Relaxed structures: Fm-3m CaS(100) on Pm-3m SrZrO3(100)

5 cells of CaS(100) on 5 of SrZrO3(100), with [03-1] along [012]; the film is strained by +3.0% and +3.0% in the plane and −0.9% along its normal. The learned potential PET-MAD placed the film on the substrate, for up to three pairs of terminations. DFT then relaxed up to 6 Å on each side of the interface, with the rest of the substrate held and the rest of the film rigid, and the same atoms of each slab alone.

The interface (35 Ca, 75 O, 35 S, 25 Sr and 25 Zr atoms), relaxed in r2SCAN+rVV10:
195
Lattice="4.1398 8.2797 0 -8.2797 4.1398 0 0 0 51.2" pbc="T T F"
O -2.088 2.053 6.55
O -6.228 6.193 6.55
O -2.088 6.193 6.55
O 2.052 6.193 6.55
O -2.088 10.333 6.55
Sr -8.268 4.151 6.861
Sr -4.128 4.151 6.861
Sr 0.012 4.151 6.861
Sr -4.128 8.29 6.861
Sr 0.012 8.29 6.861
Zr -2.071 2.069 8.575
O -0.002 2.063 8.632
O -6.213 4.137 8.632
O -2.073 4.137 8.632
O 2.067 4.137 8.632
Zr -6.21 6.209 8.575
O -4.142 6.203 8.632
Zr -2.071 6.209 8.575
O -0.003 6.203 8.632
Zr 2.069 6.209 8.575
O -2.073 8.277 8.632
O 2.067 8.277 8.632
O -4.142 10.342 8.632
Zr -2.071 10.349 8.575
O -0.002 10.342 8.632
O -2.07 2.069 10.707
O -6.21 6.209 10.707
O -2.07 6.209 10.707
O 2.069 6.209 10.707
O -2.07 10.348 10.707
Sr -4.14 4.137 10.768
Sr 0 4.137 10.768
Sr -4.14 8.277 10.768
Sr 0 8.277 10.768
Sr -4.14 12.417 10.768
O -4.14 2.07 12.763
Zr -2.07 2.07 12.763
O 0 2.07 12.763
O -6.21 4.14 12.763
O -2.07 4.14 12.763
O 2.07 4.14 12.763
Zr -6.21 6.21 12.763
O -4.14 6.21 12.763
Zr -2.07 6.21 12.763
O 0 6.21 12.763
Zr 2.07 6.21 12.763
O -2.07 8.28 12.763
O 2.07 8.28 12.763
O -4.14 10.35 12.763
Zr -2.07 10.35 12.763
Sr 0 0 14.833
O -2.07 2.07 14.833
Sr -4.14 4.14 14.833
Sr 0 4.14 14.833
O -6.21 6.21 14.833
O -2.07 6.21 14.833
O 2.07 6.21 14.833
Sr -4.14 8.28 14.833
Sr 0 8.28 14.833
O -2.07 10.35 14.833
O -4.14 2.07 16.902
Zr -2.07 2.07 16.902
O 0 2.07 16.902
O -6.21 4.14 16.902
O -2.07 4.14 16.902
O 2.07 4.14 16.902
Zr -6.21 6.21 16.902
O -4.14 6.21 16.902
Zr -2.07 6.21 16.902
O 0 6.21 16.902
Zr 2.07 6.21 16.902
O -2.07 8.28 16.902
O 2.07 8.28 16.902
O -4.14 10.35 16.902
Zr -2.07 10.35 16.902
Sr 0 0 18.972
O -2.07 2.07 18.972
Sr -4.14 4.14 18.972
Sr 0 4.14 18.972
O -6.21 6.21 18.972
O -2.07 6.21 18.972
O 2.07 6.21 18.972
Sr -4.14 8.28 18.972
Sr 0 8.28 18.972
O -2.07 10.35 18.972
O -4.126 6.063 20.665
O -4.148 2.262 20.836
O 2.245 8.29 20.811
O -0.038 6.131 20.935
O -2.209 8.283 20.888
Zr -2.079 2.057 21.034
Zr -6.196 6.215 20.996
Zr -2.128 6.23 21.022
Zr 2.029 6.239 21.03
Zr -2.053 10.336 21.035
O 0.002 2.238 21.1
O -6.42 4.135 21.128
O -6.119 8.303 21.088
O -2.083 4.149 21.346
O -4.154 10.317 21.294
O -5.404 6.188 22.917
Sr -4.122 3.948 23.025
Sr 3.969 8.179 23.01
Sr -4.051 8.37 23.019
O -2.432 1.679 23.09
Sr -0.118 4.394 23.083
O 1.752 6.554 23.126
O -1.702 10.065 23.131
O -2.189 6.518 23.22
Sr -0.082 8.228 23.725
O 0.015 2.153 24.237
O -6.325 4.156 24.507
O 2.034 4.158 24.483
Zr -6.245 6.226 24.633
O -2.15 4.156 24.747
O -4.117 10.316 24.681
Zr -1.914 2.06 24.987
Zr 2.133 6.097 25.055
Zr -2.067 10.493 25.077
Zr -2.298 6.173 25.233
O -4.044 2.176 25.39
O -0.075 6.088 25.398
O 2.344 8.254 25.387
O -2.147 8.328 25.498
O -4.413 6.217 25.578
S -0.542 2.506 27.494
S -5.44 9.226 27.636
Ca -3.559 2.791 27.725
S -6.322 3.246 27.674
Ca 0.044 5.439 27.733
Ca 3.183 8.026 27.67
Ca -5.387 6.261 27.771
Ca -2.383 8.588 27.819
S -2.681 5.734 27.915
S 0.38 8.284 27.989
Ca -0.443 2.501 30.493
S -5.781 6.227 30.506
Ca -5.398 9.169 30.544
S -3.348 2.93 30.568
Ca -6.25 3.311 30.557
S 0.025 5.344 30.597
Ca -2.845 5.781 30.645
S 3.329 7.911 30.556
Ca 0.415 8.289 30.631
S -2.54 8.701 30.606
S -0.42 2.497 33.383
Ca -3.318 2.911 33.383
S -6.216 3.325 33.383
Ca -0.007 5.395 33.383
S -2.904 5.809 33.383
Ca -5.802 6.223 33.383
Ca 3.305 7.879 33.383
S 0.407 8.293 33.383
Ca -2.49 8.707 33.383
S -5.388 9.121 33.383
Ca -0.42 2.497 36.199
S -3.318 2.911 36.199
Ca -6.216 3.325 36.199
S -0.007 5.395 36.199
Ca -2.904 5.809 36.199
S -5.802 6.223 36.199
S 3.305 7.879 36.199
Ca 0.407 8.293 36.199
S -2.49 8.707 36.199
Ca -5.388 9.121 36.199
S -0.42 2.497 39.016
Ca -3.318 2.911 39.016
S -6.216 3.325 39.016
Ca -0.007 5.395 39.016
S -2.904 5.809 39.016
Ca -5.802 6.223 39.016
Ca 3.305 7.879 39.016
S 0.407 8.293 39.016
Ca -2.49 8.707 39.016
S -5.388 9.121 39.016
Ca -0.417 2.497 41.847
S -3.318 2.911 41.816
Ca -6.213 3.324 41.847
S -0.006 5.395 41.816
Ca -2.901 5.808 41.847
S -5.802 6.223 41.816
S 3.306 7.879 41.816
Ca 0.411 8.292 41.847
S -2.49 8.707 41.816
Ca -5.385 9.12 41.847
Ca -3.314 2.908 44.571
Ca -0.002 5.392 44.571
Ca -5.798 6.22 44.571
Ca 3.31 7.876 44.571
Ca -2.486 8.704 44.571
S -0.417 2.496 44.658
S -6.213 3.324 44.658
S -2.901 5.808 44.658
S 0.411 8.292 44.658
S -5.385 9.12 44.658

The strained slab of Fm-3m CaS(100) alone (35 Ca and 35 S atoms), relaxed in r2SCAN+rVV10:
70
Lattice="4.1398 8.2797 0 -8.2797 4.1398 0 0 0 30.24" pbc="T T F"
S -0.424 2.497 6.661
Ca -3.318 2.909 6.75
S -6.22 3.325 6.662
Ca -0.007 5.392 6.75
S -2.908 5.808 6.662
Ca -5.805 6.22 6.748
Ca 3.302 7.876 6.748
S 0.406 8.294 6.661
Ca -2.491 8.705 6.749
S -5.392 9.121 6.662
Ca -0.422 2.495 9.473
S -3.323 2.912 9.504
Ca -6.22 3.324 9.473
S -0.012 5.397 9.505
Ca -2.907 5.808 9.472
S -5.809 6.225 9.505
S 3.301 7.88 9.503
Ca 0.404 8.293 9.473
S -2.496 8.708 9.504
Ca -5.391 9.121 9.473
S -0.426 2.498 12.305
Ca -3.324 2.913 12.305
S -6.221 3.326 12.305
Ca -0.012 5.396 12.305
S -2.91 5.81 12.305
Ca -5.808 6.224 12.305
Ca 3.3 7.88 12.305
S 0.402 8.294 12.305
Ca -2.496 8.708 12.305
S -5.394 9.122 12.305
Ca -0.426 2.498 15.121
S -3.324 2.913 15.121
Ca -6.221 3.326 15.121
S -0.012 5.396 15.121
Ca -2.91 5.81 15.121
S -5.808 6.224 15.121
S 3.3 7.88 15.121
Ca 0.402 8.294 15.121
S -2.496 8.708 15.121
Ca -5.394 9.122 15.121
S -0.426 2.498 17.937
Ca -3.324 2.913 17.937
S -6.221 3.326 17.937
Ca -0.012 5.396 17.937
S -2.91 5.81 17.937
Ca -5.808 6.224 17.937
Ca 3.3 7.88 17.937
S 0.402 8.294 17.937
Ca -2.496 8.708 17.937
S -5.394 9.122 17.937
S -3.323 2.912 20.738
S -0.012 5.396 20.738
S -5.807 6.224 20.738
S 3.3 7.88 20.738
S -2.495 8.708 20.738
Ca -0.422 2.498 20.769
Ca -6.218 3.326 20.769
Ca -2.906 5.809 20.769
Ca 0.406 8.293 20.769
Ca -5.39 9.121 20.769
Ca -3.319 2.909 23.492
Ca -0.007 5.393 23.492
Ca -5.803 6.221 23.492
Ca 3.305 7.877 23.492
Ca -2.491 8.705 23.492
S -0.422 2.498 23.579
S -6.218 3.326 23.579
S -2.906 5.81 23.579
S 0.406 8.293 23.579
S -5.39 9.121 23.579

The interface (35 Ca, 75 O, 35 S, 25 Sr and 25 Zr atoms), relaxed in r2SCAN+rVV10:
195
Lattice="4.1398 8.2797 0 -8.2797 4.1398 0 0 0 51.2" pbc="T T F"
Zr -2.072 2.065 6.65
O 0.002 2.064 6.664
O -6.204 4.136 6.663
O -2.064 4.136 6.663
Zr -6.212 6.205 6.65
O -4.138 6.204 6.664
Zr -2.072 6.205 6.65
O 0.002 6.204 6.664
Zr 2.068 6.205 6.65
O -6.204 8.276 6.663
O -2.064 8.276 6.663
O 2.075 8.276 6.663
O -4.138 10.344 6.664
Zr -2.072 10.345 6.65
O 0.002 10.344 6.664
Sr -4.148 4.134 8.484
Sr -0.008 4.134 8.484
Sr -4.148 8.274 8.484
Sr -0.008 8.274 8.484
Sr 4.132 8.274 8.484
O -2.065 2.068 8.604
O -6.205 6.208 8.604
O -2.065 6.208 8.604
O 2.075 6.208 8.604
O -2.065 10.348 8.604
O -4.136 2.07 10.69
Zr -2.069 2.069 10.695
O 0.004 2.07 10.69
O -6.196 4.139 10.692
O -2.056 4.139 10.692
Zr -6.209 6.209 10.695
O -4.136 6.21 10.69
Zr -2.069 6.209 10.695
O 0.004 6.21 10.69
Zr 2.071 6.209 10.695
O -6.196 8.279 10.692
O -2.056 8.279 10.692
O 2.084 8.279 10.692
O -4.136 10.35 10.69
Zr -2.069 10.349 10.695
Sr 0 0 12.741
O -2.07 2.07 12.741
Sr -4.14 4.14 12.741
Sr 0 4.14 12.741
O -6.21 6.21 12.741
O -2.07 6.21 12.741
O 2.07 6.21 12.741
Sr -4.14 8.28 12.741
Sr 0 8.28 12.741
O -2.07 10.35 12.741
O -4.14 2.07 14.811
Zr -2.07 2.07 14.811
O 0 2.07 14.811
O -6.21 4.14 14.811
O -2.07 4.14 14.811
O 2.07 4.14 14.811
Zr -6.21 6.21 14.811
O -4.14 6.21 14.811
Zr -2.07 6.21 14.811
O 0 6.21 14.811
Zr 2.07 6.21 14.811
O -2.07 8.28 14.811
O 2.07 8.28 14.811
O -4.14 10.35 14.811
Zr -2.07 10.35 14.811
Sr 0 0 16.881
O -2.07 2.07 16.881
Sr -4.14 4.14 16.881
Sr 0 4.14 16.881
O -6.21 6.21 16.881
O -2.07 6.21 16.881
O 2.07 6.21 16.881
Sr -4.14 8.28 16.881
Sr 0 8.28 16.881
O -2.07 10.35 16.881
O -4.14 2.07 18.951
Zr -2.07 2.07 18.951
O 0 2.07 18.951
O -6.21 4.14 18.951
O -2.07 4.14 18.951
O 2.07 4.14 18.951
Zr -6.21 6.21 18.951
O -4.14 6.21 18.951
Zr -2.07 6.21 18.951
O 0 6.21 18.951
Zr 2.07 6.21 18.951
O -2.07 8.28 18.951
O 2.07 8.28 18.951
O -4.14 10.35 18.951
Zr -2.07 10.35 18.951
Sr 0.086 4.022 20.933
Sr -4.153 4.264 20.935
O -2.4 6.271 20.881
Sr -4.026 8.321 20.945
Sr 4.136 8.27 20.867
Sr 0.162 8.344 20.963
O -1.929 1.814 21.052
O -6.392 6.077 21.071
O 2.282 6.364 21.057
O -2.262 10.482 21.066
O -1.761 4.105 22.615
O 0.004 6.484 22.641
O 1.842 4.136 22.903
O -4.174 5.967 22.859
Zr -2.016 6.168 22.868
O -2.245 8.268 22.86
O 0.003 10.341 22.897
Zr -2.07 2.126 23.183
Zr -6.189 6.244 23.215
Zr 2.008 6.172 23.164
Zr -2.042 10.32 23.165
O 0.015 1.961 23.534
O -6.289 4.1 23.484
O 2.093 8.309 23.455
O -4.201 10.29 23.474
O -2.067 6.012 24.813
Sr -0.051 8.127 24.825
Sr -0.175 4.155 24.851
Sr -4.15 4.401 24.878
Sr -3.741 8.149 24.936
Sr -4.173 12.279 24.868
O -2.313 2.817 25.131
O 1.321 6.085 25.15
O -5.595 6.548 25.194
O -1.835 9.792 25.191
Ca -2.474 3.365 27.545
Ca 0.96 6.094 27.522
S -5.495 4.032 27.634
S -2.243 6.666 27.643
Ca -5.22 6.79 27.56
S 1.252 8.877 27.616
Ca -1.763 9.535 27.552
S -4.542 9.936 27.56
S 0.29 3.151 27.675
Ca -0.064 0.316 28.059
S -2.551 3.578 30.419
S 0.783 6.088 30.428
Ca -2.153 6.529 30.379
S -5.081 6.918 30.444
Ca 0.335 3.263 30.5
Ca -5.387 4.02 30.484
Ca 1.107 8.964 30.474
S -1.722 9.441 30.458
Ca -4.609 9.76 30.454
S -0.069 0.297 30.603
Ca -0.072 0.298 33.281
S 0.342 3.196 33.281
Ca -2.556 3.61 33.281
S -5.454 4.024 33.281
Ca 0.756 6.093 33.281
S -2.142 6.507 33.281
Ca -5.04 6.921 33.281
S 1.17 8.991 33.281
Ca -1.728 9.405 33.281
S -4.626 9.819 33.281
S -0.072 0.298 36.097
Ca 0.342 3.196 36.097
S -2.556 3.61 36.097
Ca -5.454 4.024 36.097
S 0.756 6.093 36.097
Ca -2.142 6.507 36.097
S -5.04 6.921 36.097
Ca 1.17 8.991 36.097
S -1.728 9.405 36.097
Ca -4.626 9.819 36.097
Ca -0.072 0.298 38.913
S 0.342 3.196 38.913
Ca -2.556 3.61 38.913
S -5.454 4.024 38.913
Ca 0.756 6.093 38.913
S -2.142 6.507 38.913
Ca -5.04 6.921 38.913
S 1.17 8.991 38.913
Ca -1.728 9.405 38.913
S -4.626 9.819 38.913
S -0.072 0.297 41.714
Ca 0.346 3.195 41.745
S -2.556 3.609 41.714
Ca -5.45 4.023 41.745
S 0.756 6.093 41.714
Ca -2.138 6.507 41.745
S -5.039 6.921 41.714
Ca 1.173 8.991 41.745
S -1.728 9.405 41.714
Ca -4.622 9.818 41.745
Ca -0.067 0.294 44.469
Ca -2.551 3.606 44.469
Ca 0.76 6.09 44.469
Ca -5.035 6.918 44.469
Ca -1.723 9.402 44.469
S 0.345 3.195 44.555
S -5.45 4.023 44.555
S -2.138 6.506 44.555
S 1.173 8.99 44.555
S -4.622 9.818 44.555
